Relaxed structures: Fm-3m Co(100) on Fm-3m Th(100)

2 cells of Co(100) on 1 of Th(100), with [010] along [011]; the film is strained by +1.4% and +1.4% in the plane and −1.5% along its normal. The learned potential PET-MAD placed the film on the substrate, for up to three pairs of terminations. DFT then relaxed up to 6 Å on each side of the interface, with the rest of the substrate held and the rest of the film rigid, and the same atoms of each slab alone.

The interface (Co14Th5), relaxed in r2SCAN+rVV10:
19
Lattice="3.551 0 0 0 3.551 0 0 0 35.84" pbc="T T F"
Th 0.003 0.007 6.923
Th 1.776 1.78 9.24
Th 0 0 11.591
Th 1.779 1.777 13.994
Th 0.007 0.002 16.594
Co 1.788 0.01 18.771
Co 0.014 1.784 18.771
Co 0.014 0.009 20.431
Co 1.79 1.785 20.413
Co 1.79 0.009 22.136
Co 0.014 1.785 22.136
Co 0.014 0.009 23.851
Co 1.79 1.785 23.851
Co 1.79 0.009 25.575
Co 0.014 1.785 25.575
Co 0.014 0.009 27.3
Co 1.79 1.785 27.3
Co 1.79 0.009 29.024
Co 0.014 1.785 29.024

The strained slab of Fm-3m Co(100) alone (Co14), relaxed in r2SCAN+rVV10:
14
Lattice="3.551 0 0 0 3.551 0 0 0 24" pbc="T T F"
Co 1.788 0.009 6.875
Co 0.013 1.784 6.875
Co 0.013 0.009 8.546
Co 1.788 1.784 8.546
Co 1.788 0.009 10.279
Co 0.013 1.784 10.279
Co 0.013 0.009 12
Co 1.788 1.784 12
Co 1.788 0.009 13.724
Co 0.013 1.784 13.724
Co 0.013 0.009 15.449
Co 1.788 1.784 15.449
Co 1.788 0.009 17.173
Co 0.013 1.784 17.173
